Relaxed point defects in SbCuSe2 (Pnma)

Each is one defect in a periodic cell, named by the atoms that it adds and removes. Nearby atoms may have rearranged, and its site needn't be the most stable one. Unless it was free, the lattice is the bulk crystal's, which may come from another functional.

One Se vacancy (Cu16Sb16Se31, charge +2), loosely relaxed in r2SCAN+rVV10:
63
Lattice="6.3468 -7.9377 0 6.3468 7.9377 0 0 0 14.9236" pbc="T T T"
Sb 7.901 -2.768 0.62
Sb 1.562 0.789 0.614
Sb 7.758 1.087 0.931
Sb 7.754 4.871 0.928
Se 3.985 -2.969 1.41
Se 3.99 0.984 1.418
Se 10.335 0.976 1.417
Se 3.983 4.964 1.41
Se 0.801 -0.992 2.524
Se 7.141 -0.984 2.524
Cu 11.104 -1.011 2.547
Cu 4.177 -4.963 2.61
Cu 4.749 -0.996 2.551
Cu 4.686 2.977 2.576
Se 7.08 2.98 2.718
Cu 1.592 -1.052 4.773
Se 3.977 -0.988 4.819
Se 10.324 -1.002 4.813
Cu 7.938 -0.929 4.77
Se 4.014 -4.962 4.897
Se 3.932 2.977 4.854
Cu 7.965 2.966 4.985
Cu 8.097 -4.957 5.752
Se 7.127 -2.855 5.963
Se 0.779 0.879 5.963
Se 7.176 0.969 6.027
Se 7.181 4.978 6.018
Sb 4.606 -2.935 6.612
Sb 10.952 0.947 6.608
Sb 4.622 0.985 6.58
Sb 4.625 4.968 6.577
Sb 1.73 -0.989 8.251
Sb 8.075 -0.997 8.255
Sb 8.106 2.977 8.413
Sb 8.141 -4.96 8.472
Se 5.57 -4.959 8.91
Se 5.55 -0.988 8.896
Se 11.897 -0.978 8.89
Se 5.543 2.991 8.898
Cu 4.79 -2.977 10.001
Cu 4.784 1.005 9.988
Cu 11.122 1.006 10.002
Cu 4.78 4.981 9.992
Se 2.409 -2.948 10.104
Se 8.744 -2.922 10.098
Se 2.401 0.938 10.092
Se 8.744 0.959 10.107
Se 5.535 -2.966 12.294
Se 5.551 0.985 12.268
Se 11.882 0.987 12.291
Cu 7.932 1.054 12.338
Cu 7.941 4.892 12.334
Se 5.558 4.971 12.268
Cu 7.926 -2.949 12.36
Cu 1.583 0.988 12.354
Se 2.406 2.984 13.404
Se 2.329 -0.995 13.525
Se 8.682 -0.984 13.538
Se 8.726 2.971 13.518
Sb 4.961 -0.971 14.025
Sb 11.314 -1.008 14.024
Sb 4.935 2.979 14.021
Sb 4.934 -4.96 14.09

One Cu vacancy (Cu15Sb16Se32, charge -1), loosely relaxed in r2SCAN+rVV10:
63
Lattice="6.3468 -7.9377 0 6.3468 7.9377 0 0 0 14.9236" pbc="T T T"
Sb 7.8 -2.938 0.841
Sb 1.453 0.965 0.843
Sb 7.77 1.049 0.933
Sb 7.77 4.92 0.933
Se 3.973 1.04 1.393
Se 3.972 4.931 1.396
Se 3.976 -2.992 1.465
Se 10.324 0.995 1.467
Cu 4.712 -0.961 2.511
Cu 11.101 -1.025 2.519
Cu 4.795 -4.969 2.581
Se 7.177 -4.957 2.604
Se 0.798 -0.998 2.642
Se 7.108 -0.982 2.627
Se 7.003 2.982 2.612
Se 3.974 -0.973 4.814
Se 10.307 -1.01 4.806
Se 4.035 2.977 4.751
Cu 7.906 2.974 4.809
Se 10.299 2.976 4.833
Cu 7.985 -4.961 4.879
Cu 1.586 -1.018 4.922
Cu 7.91 -0.978 4.9
Se 7.157 -2.978 6.011
Se 0.815 0.995 6.009
Se 7.157 1.011 6.034
Se 7.155 4.936 6.039
Sb 4.589 1.046 6.547
Sb 4.583 4.913 6.545
Sb 4.608 -2.965 6.57
Sb 10.955 0.979 6.567
Sb 8.091 -4.964 8.34
Sb 1.737 -0.997 8.349
Sb 8.083 -0.988 8.348
Sb 8.087 2.972 8.338
Se 5.538 -4.966 8.873
Se 5.542 -0.996 8.919
Se 11.891 -0.984 8.917
Se 5.542 2.982 8.911
Cu 4.793 -2.992 10.039
Cu 11.127 1.006 10.041
Se 2.398 -2.985 10.088
Se 8.742 -2.983 10.085
Se 2.392 0.997 10.089
Cu 4.782 1 10.051
Se 8.734 0.997 10.097
Cu 4.786 4.968 10.054
Se 5.556 -2.963 12.31
Se 5.543 0.997 12.337
Se 11.9 0.977 12.309
Se 5.557 4.953 12.338
Cu 7.943 -2.971 12.354
Cu 1.593 1.011 12.359
Cu 7.935 1.017 12.369
Cu 7.953 4.95 12.358
Se 8.718 -4.952 13.484
Se 2.354 -0.988 13.458
Se 8.702 -0.983 13.465
Se 8.727 2.981 13.498
Sb 4.951 -4.963 13.998
Sb 11.217 -1.04 14.141
Sb 4.867 -0.949 14.143
Sb 4.91 2.978 14.127

One Sb vacancy (Cu16Sb15Se32, charge -3), loosely relaxed in r2SCAN+rVV10:
63
Lattice="6.3468 -7.9377 0 6.3468 7.9377 0 0 0 14.9236" pbc="T T T"
Sb 7.803 0.992 0.927
Sb 7.716 -3.186 0.985
Sb 7.714 5.173 0.984
Se 3.853 0.999 1.224
Se 3.957 -2.902 1.489
Se 10.331 1 1.473
Se 3.954 4.895 1.487
Se 7.156 -5.146 2.512
Cu 4.8 -4.903 2.515
Cu 11.12 -1.041 2.524
Se 0.788 -0.808 2.521
Cu 4.803 -0.822 2.479
Cu 4.802 2.816 2.482
Se 7.171 -1.021 2.637
Se 7.172 3.003 2.634
Se 3.976 -4.962 4.809
Cu 7.868 -4.923 4.758
Cu 1.512 -1.023 4.767
Se 3.935 -0.974 4.758
Se 10.322 -0.991 4.819
Se 3.94 2.959 4.762
Cu 7.932 -1.011 4.902
Cu 7.931 2.963 4.898
Se 7.17 -2.993 6.05
Se 0.84 1.001 5.997
Se 7.136 0.98 6.026
Se 7.175 4.966 6.037
Sb 4.603 -2.953 6.533
Sb 4.568 0.992 6.526
Sb 4.608 4.939 6.534
Sb 10.992 0.996 6.585
Sb 8.1 -4.97 8.337
Sb 1.75 -0.988 8.336
Sb 8.084 -0.987 8.335
Sb 8.087 2.965 8.331
Se 5.543 -4.97 8.863
Se 5.538 -0.988 8.917
Se 11.885 -0.984 8.871
Se 5.541 2.983 8.907
Cu 11.121 0.999 10.049
Se 2.4 -2.987 10.085
Cu 4.802 -2.997 10.05
Se 8.738 -2.971 10.082
Se 2.369 0.992 10.13
Cu 4.771 1.007 10.065
Se 8.724 0.991 10.106
Cu 4.791 4.981 10.053
Se 5.571 -6.948 12.301
Se 5.583 -2.972 12.31
Se 5.568 4.945 12.312
Cu 7.981 -3.015 12.364
Se 5.554 0.988 12.352
Cu 7.955 0.99 12.395
Cu 7.965 5.007 12.362
Cu 1.603 0.995 12.461
Se 8.698 -4.956 13.513
Se 2.348 -0.997 13.512
Se 8.726 -1.003 13.458
Se 8.722 2.988 13.452
Sb 4.922 -4.925 14.015
Sb 11.27 -1.036 14.013
Sb 4.85 -0.886 14.231
Sb 4.846 2.858 14.239

One interstitial Se atom (Cu16Sb16Se33, charge -2), loosely relaxed in r2SCAN+rVV10:
65
Lattice="6.3468 -7.9377 0 6.3468 7.9377 0 0 0 14.9236" pbc="T T T"
Sb 8.042 5.05 0.924
Sb 1.395 1.029 0.959
Sb 7.691 1.116 0.967
Sb 7.712 -2.931 1.107
Se 3.953 0.917 1.4
Se 10.247 1.078 1.482
Se 4.191 -2.968 1.586
Cu 11.149 -1.069 1.885
Cu 4.762 2.96 2.168
Se 9.928 -2.994 2.394
Cu 4.666 -5.02 2.737
Cu 4.744 -0.892 2.691
Se 7.099 3.098 2.698
Se 7.112 6.973 2.668
Se 7.045 -5.06 2.767
Se 7.105 -0.838 2.756
Se 4.049 2.884 4.84
Cu 1.528 -0.97 4.94
Se 3.923 -1.033 4.893
Se 10.44 -0.93 4.873
Cu 8 -5.033 4.968
Cu 8.047 -0.986 4.968
Cu 7.864 2.982 4.978
Se 10.261 2.957 4.968
Se 7.23 -2.992 6.039
Se 7.159 0.955 6.07
Se 7.131 4.985 6.114
Se 0.811 0.991 6.159
Sb 4.672 -2.971 6.644
Sb 4.546 4.933 6.565
Sb 10.924 0.95 6.706
Sb 4.584 0.983 6.655
Sb 8.166 2.923 8.302
Sb 8.125 -5.019 8.384
Sb 1.797 -0.983 8.375
Sb 8.127 -0.99 8.387
Se 5.578 2.806 8.744
Se 5.585 -4.913 8.892
Se 5.595 -1.014 8.943
Se 11.947 -0.92 8.998
Cu 4.741 4.878 9.542
Se 2.479 -3.002 10.051
Cu 4.86 -2.967 10.1
Se 8.753 -2.991 10.122
Cu 4.815 0.949 10.081
Cu 11.161 1.117 10.12
Se 2.424 0.975 10.189
Se 8.767 0.998 10.176
Se 5.782 4.347 11.762
Se 5.752 -6.739 12.326
Cu 8.007 4.939 12.313
Se 5.54 -3.07 12.363
Cu 7.942 -2.946 12.398
Sb 10.679 -1.189 12.4
Se 5.451 1.037 12.364
Cu 7.825 1.024 12.396
Cu 1.781 1.088 12.598
Se 2.422 -1.064 13.513
Se 8.734 2.961 13.536
Se 8.813 -4.793 13.665
Se 8.361 -0.946 13.753
Sb 5.028 -0.989 13.974
Sb 5.066 3.355 14.111
Sb 4.909 -5.06 14.235
Se 5.44 6.099 14.623

One interstitial Se atom (Cu16Sb16Se33, charge -1, atomic moments summing to 0.8 μB), loosely relaxed in r2SCAN+rVV10:
65
Lattice="6.3468 -7.9377 0 6.3468 7.9377 0 0 0 14.9236" pbc="T T T"
Sb 8.038 5.043 0.925
Sb 1.402 1.043 0.951
Sb 7.714 1.108 0.961
Sb 7.701 -2.937 1.098
Se 3.955 0.912 1.416
Se 10.288 1.083 1.442
Se 4.177 -2.986 1.598
Cu 11.15 -1.068 1.892
Cu 4.802 2.932 2.191
Se 9.954 -3.023 2.349
Se 0.786 -0.959 2.665
Cu 4.746 -0.911 2.69
Se 7.134 3.099 2.699
Cu 4.69 -5.041 2.753
Se 7.066 -5.045 2.776
Se 7.109 -0.847 2.75
Se 3.93 -1.02 4.901
Se 10.419 -0.933 4.856
Se 4.049 2.889 4.851
Cu 8 -5.013 4.98
Cu 1.537 -0.969 4.951
Cu 8.029 -0.977 4.97
Cu 7.869 2.984 4.984
Se 10.265 2.964 4.973
Se 7.226 -2.979 6.048
Se 0.812 0.997 6.143
Se 7.165 0.965 6.087
Se 7.138 4.987 6.115
Sb 4.672 -2.964 6.649
Sb 4.557 4.95 6.552
Sb 4.595 0.988 6.656
Sb 10.928 0.951 6.686
Sb 8.157 2.931 8.312
Sb 8.125 -5.009 8.38
Sb 1.782 -0.983 8.369
Sb 8.127 -0.995 8.395
Se 5.579 2.81 8.764
Se 5.576 -4.934 8.871
Se 5.595 -1.03 8.957
Se 11.935 -0.938 8.987
Cu 4.761 4.856 9.593
Se 2.456 -2.994 10.051
Cu 4.831 -3.002 10.076
Se 8.76 -2.996 10.128
Cu 4.803 0.941 10.068
Cu 11.161 1.099 10.103
Se 2.416 0.978 10.17
Se 8.762 0.999 10.174
Se 5.802 4.422 11.828
Se 5.739 -6.747 12.318
Se 5.537 -3.04 12.339
Cu 8.045 4.988 12.328
Cu 7.94 -2.943 12.397
Sb 10.618 -1.157 12.435
Se 5.454 1.031 12.352
Cu 7.83 1.035 12.391
Cu 1.77 1.09 12.55
Se 2.422 -1.025 13.533
Se 8.733 2.978 13.528
Se 8.794 -4.813 13.651
Se 8.321 -0.942 13.775
Sb 5.013 -0.987 14.004
Sb 5.041 3.238 14.078
Sb 4.932 -5.016 14.189
Se 5.392 6.045 14.659

One interstitial Cu atom (Cu17Sb16Se32, charge +1), relaxed in r2SCAN+rVV10:
65
Lattice="6.3468 -7.9377 0 6.3468 7.9377 0 0 0 14.9236" pbc="T T T"
Sb 1.43 0.991 0.843
Sb 7.778 0.989 0.84
Sb 7.71 -2.982 0.889
Sb 7.754 4.957 0.891
Se 3.961 -2.975 1.43
Se 10.298 -2.973 1.411
Se 3.98 0.966 1.391
Se 10.326 1.021 1.389
Cu 11.095 -0.927 2.527
Cu 4.75 2.917 2.52
Cu 4.721 -4.951 2.564
Se 7.111 -4.971 2.621
Se 0.79 -0.977 2.63
Cu 4.732 -1.001 2.559
Se 7.121 -0.988 2.615
Se 7.137 2.954 2.625
Cu 4.085 4.967 3.836
Se 3.969 -0.973 4.842
Se 3.93 2.826 4.843
Se 10.313 2.949 4.847
Cu 7.896 -4.942 4.882
Cu 1.579 -1.008 4.903
Cu 7.908 -1.023 4.877
Se 10.286 -0.84 4.851
Cu 7.922 2.964 4.899
Se 7.149 -2.976 6.032
Se 7.148 4.949 6.011
Se 0.847 1.001 6.052
Se 7.191 0.966 6.051
Sb 4.569 -2.979 6.478
Sb 4.595 4.955 6.549
Sb 4.712 0.868 6.783
Sb 11.065 1.112 6.79
Sb 8.141 -4.959 8.323
Sb 1.761 -1.012 8.335
Sb 8.144 -0.998 8.319
Sb 8.1 2.987 8.336
Se 5.574 -4.976 8.899
Se 5.579 -0.973 8.887
Se 5.546 2.986 8.892
Se 5.554 6.937 8.883
Cu 4.76 -2.964 9.981
Cu 4.793 0.998 10.029
Cu 11.146 0.978 10.031
Cu 4.759 4.972 10.02
Se 2.388 -2.98 10.099
Se 8.724 -2.976 10.097
Se 2.405 0.984 10.071
Se 8.757 0.991 10.07
Se 5.591 -6.934 12.289
Se 5.562 -2.979 12.255
Cu 1.636 0.997 12.342
Se 5.592 0.971 12.285
Cu 7.984 0.977 12.342
Se 5.57 4.96 12.267
Cu 7.947 -2.971 12.372
Cu 7.95 4.972 12.378
Se 8.726 -4.959 13.481
Se 2.371 -0.987 13.483
Se 8.731 -0.998 13.491
Se 8.71 2.972 13.471
Sb 4.911 -4.944 14.035
Sb 4.918 -1.014 14.037
Sb 11.29 -0.964 13.993
Sb 4.941 2.945 13.989

One interstitial Sb atom (Cu16Sb17Se32, charge +3), relaxed in r2SCAN+rVV10:
65
Lattice="6.3468 -7.9377 0 6.3468 7.9377 0 0 0 14.9236" pbc="T T T"
Sb 7.823 0.831 0.707
Sb 1.485 1.162 0.697
Sb 7.838 4.952 0.687
Sb 7.684 -2.975 0.912
Se 3.987 0.993 1.344
Se 10.331 1.007 1.342
Se 3.987 -2.975 1.376
Se 10.265 -2.99 1.354
Cu 4.733 -4.963 2.494
Cu 4.721 -0.982 2.491
Se 0.808 -0.918 2.482
Cu 11.017 -0.928 2.515
Se 7.156 2.902 2.502
Se 7.119 -4.969 2.596
Se 7.11 -0.985 2.599
Cu 4.671 2.898 2.568
Sb 5.73 4.975 3.888
Cu 1.515 -1.035 4.794
Se 3.926 -1.014 4.755
Cu 7.88 3.006 4.812
Se 10.285 2.997 4.759
Cu 7.876 -4.964 4.875
Cu 7.883 -0.991 4.873
Se 10.279 -0.987 4.911
Se 3.924 2.974 4.934
Se 7.139 -2.974 5.998
Se 0.826 0.967 5.984
Se 7.172 1.01 5.99
Se 7.247 4.959 6.249
Sb 4.588 -2.976 6.51
Sb 4.628 0.892 6.531
Sb 10.976 1.083 6.531
Sb 4.691 4.955 7.19
Sb 8.089 -4.968 8.293
Sb 8.089 -0.996 8.291
Sb 1.819 -0.962 8.411
Sb 8.17 2.941 8.407
Se 5.537 -4.979 8.828
Se 5.542 -0.995 8.831
Se 5.589 2.932 8.96
Se 5.587 6.971 8.96
Cu 4.807 -2.986 9.95
Cu 4.754 0.908 10.038
Cu 11.096 1.058 10.034
Cu 4.781 4.952 10.026
Se 2.431 -2.982 10.108
Se 8.726 -2.981 10.08
Se 2.382 1.022 10.119
Se 8.729 0.951 10.106
Se 5.58 -2.981 12.226
Se 5.562 -6.942 12.272
Cu 7.949 -2.966 12.335
Se 5.595 0.982 12.268
Se 5.554 4.957 12.293
Cu 7.938 4.969 12.342
Cu 1.592 1.02 12.397
Cu 7.979 0.968 12.39
Se 8.73 -4.941 13.487
Se 2.385 -0.995 13.451
Se 8.735 -1.01 13.498
Se 8.732 2.989 13.451
Sb 4.941 -4.932 13.99
Sb 4.942 -1.024 13.986
Sb 11.302 -0.971 14.017
Sb 4.957 2.943 14.017

Se in place of one Cu atom (Cu15Sb16Se33, charge +1), loosely relaxed in r2SCAN+rVV10:
64
Lattice="6.3468 -7.9377 0 6.3468 7.9377 0 0 0 14.9236" pbc="T T T"
Sb 7.648 -2.969 0.771
Sb 7.734 0.948 0.846
Sb 1.329 0.975 0.815
Sb 7.795 5.054 0.757
Se 10.192 -2.814 1.224
Se 3.861 0.98 1.3
Se 3.96 -2.936 1.406
Se 10.276 0.975 1.38
Cu 4.652 -4.983 2.499
Cu 4.67 -0.927 2.523
Se 7.059 -4.95 2.573
Se 7.065 -1.02 2.58
Cu 11.028 -0.966 2.553
Se 7.085 6.956 2.589
Se 7.617 2.936 2.774
Se 5.273 3.503 2.994
Se 4.039 -5.025 4.835
Cu 7.93 -4.998 4.773
Se 3.976 -1.076 4.837
Cu 7.939 -1.042 4.813
Se 10.327 -1.046 4.841
Cu 1.583 -1.035 4.851
Se 3.974 2.895 5.03
Cu 8.033 2.928 5.222
Se 7.232 -3.02 6.01
Se 7.16 0.876 6.048
Se 0.882 0.97 5.995
Se 7.151 4.974 6.061
Sb 4.679 -3.092 6.565
Sb 11.027 0.925 6.564
Sb 4.656 0.735 6.741
Sb 4.631 4.966 6.718
Sb 1.78 -1.019 8.327
Sb 8.131 -0.988 8.316
Sb 8.128 -4.976 8.359
Sb 8.116 2.973 8.363
Se 5.567 -4.951 8.859
Se 5.563 -0.999 8.903
Se 5.556 2.968 8.895
Se 5.569 6.947 8.895
Cu 4.794 -3.012 10.031
Cu 11.115 1.019 9.957
Cu 4.786 4.952 10.029
Se 2.408 -2.991 10.094
Se 8.74 -2.976 10.09
Se 2.4 0.949 10.103
Cu 4.79 0.99 10.054
Se 8.733 0.982 10.086
Se 5.524 -6.897 12.222
Se 5.524 -2.901 12.291
Cu 1.555 0.99 12.349
Se 5.492 1.024 12.349
Cu 7.881 1.034 12.336
Cu 7.883 4.93 12.326
Se 5.496 4.981 12.316
Cu 7.906 -2.963 12.351
Se 8.64 -0.944 13.44
Se 8.658 -4.958 13.453
Se 2.266 -1.04 13.494
Se 8.681 2.984 13.48
Sb 4.912 -4.904 13.935
Sb 11.196 -0.917 14
Sb 4.851 3.016 14.09
Sb 4.81 -0.908 14.175

Se in place of one Sb atom (Cu16Sb15Se33, charge +1), relaxed in r2SCAN+rVV10:
64
Lattice="6.3468 -7.9377 0 6.3468 7.9377 0 0 0 14.9236" pbc="T T T"
Sb 7.846 -2.972 0.78
Sb 7.845 4.972 0.787
Sb 7.714 1 0.93
Se 1.62 0.996 1.258
Se 4.018 -2.964 1.439
Se 10.293 0.998 1.378
Se 4.011 4.942 1.433
Se 4.035 0.993 1.491
Cu 4.756 -5.002 2.52
Cu 11.056 -0.958 2.521
Se 7.124 -4.986 2.632
Cu 4.792 -0.984 2.603
Se 7.177 -1.026 2.638
Cu 4.791 2.965 2.602
Se 7.176 3.016 2.641
Se 7.083 6.972 2.628
Se 3.94 -0.999 4.837
Se 10.312 -0.984 4.81
Se 3.966 2.981 4.841
Se 10.314 2.961 4.8
Cu 7.918 -4.986 4.861
Cu 1.537 -0.977 4.852
Cu 7.917 -1.009 4.942
Cu 7.917 2.956 4.943
Se 7.147 -3.012 6.005
Se 7.14 0.976 6.039
Se 7.15 4.976 5.998
Se 0.813 0.993 6.05
Sb 4.602 -2.998 6.568
Sb 4.59 0.99 6.599
Sb 10.952 0.994 6.569
Sb 4.605 4.981 6.573
Sb 8.091 -0.994 8.34
Sb 8.091 2.969 8.342
Sb 8.088 -4.969 8.358
Sb 1.74 -0.998 8.358
Se 5.54 -4.943 8.903
Se 5.535 -0.985 8.863
Se 11.886 -0.979 8.905
Se 5.535 2.995 8.866
Cu 4.773 -2.953 10.006
Cu 4.768 1.008 9.974
Cu 11.111 1.014 9.995
Cu 4.776 4.977 10.007
Se 2.386 -2.982 10.097
Se 8.738 -2.979 10.083
Se 2.381 0.99 10.114
Se 8.724 0.989 10.092
Se 5.551 0.992 12.243
Se 5.569 -2.982 12.275
Cu 7.969 -3.001 12.35
Se 11.881 0.989 12.275
Se 5.55 4.961 12.28
Cu 1.575 1.004 12.363
Cu 7.933 1.006 12.376
Cu 7.944 4.995 12.364
Se 8.681 -4.972 13.527
Se 2.329 -0.972 13.523
Se 8.702 -1.003 13.49
Se 8.707 2.998 13.495
Sb 4.926 -4.978 14.033
Sb 4.89 -0.997 13.976
Sb 11.267 -0.983 14.031
Sb 4.891 2.974 13.981

Cu in place of one Se atom (Cu17Sb16Se31, charge +1), loosely relaxed in r2SCAN+rVV10:
64
Lattice="6.3468 -7.9377 0 6.3468 7.9377 0 0 0 14.9236" pbc="T T T"
Sb 7.859 0.912 0.794
Sb 7.858 5.032 0.795
Sb 7.659 -3.192 1.16
Sb 1.317 1.2 1.165
Se 4.061 -2.93 1.395
Se 10.407 0.949 1.4
Se 10.271 -2.983 1.464
Se 3.927 1.007 1.465
Cu 4.263 -4.958 2.545
Cu 4.939 2.982 2.485
Se 7.269 2.974 2.539
Cu 11.1 -1.052 2.591
Se 7.133 -0.986 2.612
Cu 4.745 -0.932 2.588
Se 7.141 6.931 2.618
Cu 2.439 2.98 2.704
Se 3.984 -4.963 4.842
Se 3.936 -1.017 4.839
Se 10.276 -0.974 4.838
Se 3.954 2.976 4.78
Cu 7.927 2.961 4.847
Cu 1.548 -1.069 4.88
Cu 7.887 -0.941 4.874
Cu 7.961 -4.96 5.142
Se 7.118 -2.936 5.943
Se 0.776 0.945 5.932
Se 7.136 1.009 6.026
Se 7.137 4.922 6.025
Sb 4.602 -2.979 6.586
Sb 4.592 0.95 6.588
Sb 10.952 0.992 6.584
Sb 4.592 5.001 6.59
Sb 1.733 -1.005 8.322
Sb 8.081 -0.982 8.323
Sb 8.084 2.974 8.317
Sb 8.107 -4.964 8.391
Se 5.554 -4.952 8.902
Se 5.522 -0.974 8.866
Se 11.868 -0.988 8.866
Se 5.534 2.992 8.868
Cu 4.77 -2.956 10.009
Cu 4.771 1.023 9.992
Cu 11.122 1 10.019
Cu 4.774 4.967 10.003
Se 8.731 -2.961 10.103
Se 2.382 0.973 10.104
Se 8.735 0.995 10.064
Se 8.73 4.955 10.067
Se 5.588 -6.956 12.283
Se 5.585 -2.972 12.276
Se 5.581 0.988 12.25
Cu 7.983 0.955 12.33
Se 5.578 4.96 12.259
Cu 7.98 5.003 12.336
Cu 7.964 -3.041 12.382
Cu 1.62 1.054 12.387
Se 8.704 2.976 13.448
Se 2.355 -0.974 13.489
Se 8.699 -1.014 13.482
Se 8.712 -4.963 13.577
Sb 4.904 -4.962 14.009
Sb 4.906 -0.974 13.993
Sb 11.25 -1.014 13.997
Sb 4.942 2.973 13.999

Cu in place of one Se atom (Cu17Sb16Se31, charge -1), loosely relaxed in r2SCAN+rVV10:
64
Lattice="6.3468 -7.9377 0 6.3468 7.9377 0 0 0 14.9236" pbc="T T T"
Sb 7.841 0.966 0.746
Sb 7.842 4.993 0.737
Sb 7.453 -3.03 1.378
Se 10.113 -2.986 1.444
Se 4.045 -2.948 1.372
Se 10.396 0.961 1.379
Sb 1.11 1.059 1.384
Se 3.772 1.012 1.454
Cu 4.73 2.987 2.404
Cu 4.687 -4.961 2.494
Cu 11.042 -1.095 2.511
Cu 4.677 -0.901 2.513
Se 7.13 2.983 2.46
Se 7.08 6.7 2.648
Se 7.068 -0.741 2.658
Cu 7.2 -4.955 2.976
Se 4.001 -4.96 4.737
Cu 7.936 2.965 4.695
Se 3.943 -0.99 4.809
Se 10.306 -0.99 4.807
Se 3.977 2.978 4.76
Cu 1.562 -1.106 4.881
Cu 7.928 -0.891 4.886
Cu 8.039 -4.978 5.315
Se 7.127 -2.91 5.885
Se 0.774 0.908 5.902
Se 7.181 1.067 6.022
Se 7.179 4.875 6.019
Sb 4.607 -2.977 6.532
Sb 10.947 0.996 6.538
Sb 4.622 1.004 6.56
Sb 4.622 4.95 6.561
Sb 1.757 -0.982 8.309
Sb 8.105 -0.998 8.311
Sb 8.113 2.977 8.288
Sb 8.143 -4.959 8.436
Se 5.578 -4.961 8.896
Se 5.551 -0.998 8.857
Se 5.558 2.971 8.875
Se 5.55 6.94 8.861
Se 2.4 -2.973 10.048
Cu 4.796 -2.971 10.036
Cu 4.819 0.984 10.045
Cu 11.144 0.984 10.031
Cu 4.821 4.957 10.047
Se 8.774 -2.947 10.125
Se 2.424 0.965 10.13
Se 8.749 0.992 10.052
Se 5.594 -6.98 12.292
Se 5.616 -2.932 12.293
Se 5.624 1.046 12.296
Cu 8.023 0.992 12.34
Se 5.635 4.916 12.295
Cu 8.035 4.986 12.338
Cu 7.992 -3 12.413
Cu 1.619 1.023 12.408
Se 2.416 -0.977 13.441
Se 8.769 -0.988 13.432
Se 8.821 2.984 13.409
Se 8.666 -4.963 13.523
Sb 5.017 -4.955 14.009
Sb 11.281 -1.045 14.033
Sb 4.931 -0.928 14.036
Sb 4.811 2.985 14.089

Cu in place of one Se atom (Cu17Sb16Se31, charge -3), loosely relaxed in r2SCAN+rVV10:
64
Lattice="6.3468 -7.9377 0 6.3468 7.9377 0 0 0 14.9236" pbc="T T T"
Sb 7.858 0.97 0.803
Sb 7.868 5.038 0.758
Se 3.898 0.925 1.327
Se 10.461 0.919 1.321
Se 4.101 -2.947 1.373
Se 10.261 -2.923 1.357
Sb 1.253 1.142 1.407
Sb 7.635 -3.182 1.49
Cu 4.734 2.944 2.34
Cu 4.37 -5.019 2.484
Se 7.146 3.001 2.501
Cu 11.111 -1.064 2.599
Cu 4.741 -0.937 2.583
Se 7.137 -0.843 2.691
Se 7.157 6.78 2.691
Cu 8.42 -5.042 3.045
Se 4.065 -4.688 4.745
Se 3.952 3.23 4.66
Se 3.96 -0.771 4.841
Se 10.324 -0.757 4.841
Cu 8.032 2.998 4.751
Cu 7.948 -0.854 4.937
Cu 1.59 -1.037 4.953
Cu 8.095 -4.897 5.515
Se 7.085 -6.94 5.898
Se 7.147 -2.828 6.013
Se 7.144 1.142 5.988
Se 7.228 4.936 6.104
Sb 4.547 1.363 6.472
Sb 10.892 1.374 6.499
Sb 4.458 -2.52 6.844
Sb 4.485 5.436 6.831
Sb 1.815 -1.357 8.081
Sb 8.175 -1.35 8.072
Sb 8.169 2.705 8.328
Sb 8.21 -5.218 8.477
Se 5.596 -4.98 8.831
Se 5.436 -0.973 8.809
Se 11.778 -0.97 8.81
Se 5.565 2.948 8.847
Cu 4.761 -2.988 9.957
Cu 4.7 1.049 9.968
Cu 11.056 1.091 9.992
Se 8.715 4.795 10.038
Cu 4.767 4.942 9.954
Se 8.717 -3.108 10.093
Se 2.348 0.789 10.142
Se 8.701 0.834 10.063
Se 5.588 -3.041 12.219
Se 5.616 0.945 12.198
Se 11.942 0.901 12.231
Se 5.601 4.842 12.206
Cu 8.006 0.944 12.344
Cu 7.991 4.933 12.325
Cu 7.956 -3.065 12.424
Cu 1.611 1.012 12.433
Se 2.413 -1.033 13.426
Se 8.776 2.939 13.438
Se 8.728 -1.048 13.45
Se 8.689 -4.993 13.57
Sb 5.017 -5.072 13.951
Sb 11.26 -1.194 14.01
Sb 4.957 -1.028 13.986
Sb 4.887 2.85 14.009

Cu in place of one Se atom (Cu17Sb16Se31, charge -4, atomic moments summing to 0.6 μB), loosely relaxed in r2SCAN+rVV10:
64
Lattice="6.3468 -7.9377 0 6.3468 7.9377 0 0 0 14.9236" pbc="T T T"
Sb 7.771 1.076 0.754
Sb 7.852 5.09 0.753
Se 3.933 0.936 1.303
Se 10.51 0.979 1.313
Se 4.137 -2.944 1.372
Se 10.262 -2.905 1.367
Sb 1.139 1.215 1.376
Sb 7.583 -3.14 1.495
Cu 4.73 2.954 2.336
Cu 4.727 -4.992 2.446
Cu 4.806 -0.945 2.548
Se 7.147 3.048 2.526
Cu 11.117 -1.039 2.584
Se 7.178 -0.804 2.674
Se 7.161 6.836 2.67
Cu 8.408 -5.013 3.016
Se 3.924 3.256 4.643
Se 4.095 -4.694 4.69
Cu 8.072 2.95 4.746
Se 3.964 -0.753 4.802
Se 10.353 -0.736 4.829
Cu 1.59 -1.033 4.929
Cu 7.983 -0.812 4.918
Cu 8.065 -4.882 5.49
Se 7.092 -6.935 5.91
Se 7.16 -2.794 5.997
Se 7.144 1.144 6.008
Se 7.242 4.931 6.079
Sb 4.529 1.381 6.451
Sb 10.892 1.408 6.481
Sb 4.47 -2.508 6.807
Sb 4.48 5.464 6.84
Sb 1.808 -1.368 8.062
Sb 8.171 -1.331 8.082
Sb 8.156 2.698 8.353
Sb 8.196 -5.209 8.476
Se 5.569 -4.981 8.827
Se 5.411 -0.979 8.811
Se 11.78 -0.947 8.803
Se 5.542 2.953 8.858
Cu 4.72 -3.005 9.958
Cu 4.662 1.054 9.977
Se 8.684 4.799 10.05
Cu 4.767 4.982 9.971
Se 8.712 -3.098 10.096
Se 2.317 0.784 10.138
Se 8.689 0.837 10.101
Cu 11.04 1.111 10.052
Se 5.569 -3.107 12.198
Se 11.949 0.839 12.249
Se 5.582 0.881 12.205
Se 5.575 4.806 12.229
Cu 7.959 4.952 12.341
Cu 7.945 -3.074 12.424
Cu 7.969 0.921 12.397
Cu 1.631 0.966 12.441
Se 2.451 -1.059 13.452
Se 8.704 -1.072 13.479
Se 8.762 2.93 13.453
Se 8.656 -5.017 13.568
Sb 5.021 -5.188 14.003
Sb 11.254 -1.294 14.049
Sb 5.028 -1.156 13.981
Sb 4.859 2.687 14.113
